Relaxed crystal structures

Ti3NbCN3 (R3m), relaxed in r2SCAN:
{"group": "R3m", "cell": {"a": 3.039, "c": 29.88}, "sites": [["Ti", "3a", 0, 0, 0], ["N", "3a", 0, 0, 0.3765], ["Ti", "3a", 0, 0, 0.7504], ["N", "3a", 0, 0, 0.1238], ["Ti", "3a", 0, 0, 0.4971], ["N", "3a", 0, 0, 0.8708], ["Nb", "3a", 0, 0, 0.2505], ["C", "3a", 0, 0, 0.6272]]}

Ti2Ta2CN3 (R-3m), relaxed in r2SCAN:
{"group": "R-3m", "cell": {"a": 3.075, "c": 30.056}, "sites": [["C", "3a", 0, 0, 0], ["N", "3b", 0, 0, 0.5], ["Ta", "6c", 0, 0, 0.3742], ["N", "6c", 0, 0, 0.2474], ["Ti", "6c", 0, 0, 0.1285]]}

TiTaCN (R3m), relaxed in r2SCAN:
{"group": "R3m", "cell": {"a": 3.085, "c": 30.155}, "sites": [["Ti", "3a", 0, 0, 0], ["N", "3a", 0, 0, 0.375], ["Ti", "3a", 0, 0, 0.7474], ["N", "3a", 0, 0, 0.1209], ["Ta", "3a", 0, 0, 0.4977], ["C", "3a", 0, 0, 0.8731], ["Ta", "3a", 0, 0, 0.25], ["C", "3a", 0, 0, 0.6264]]}
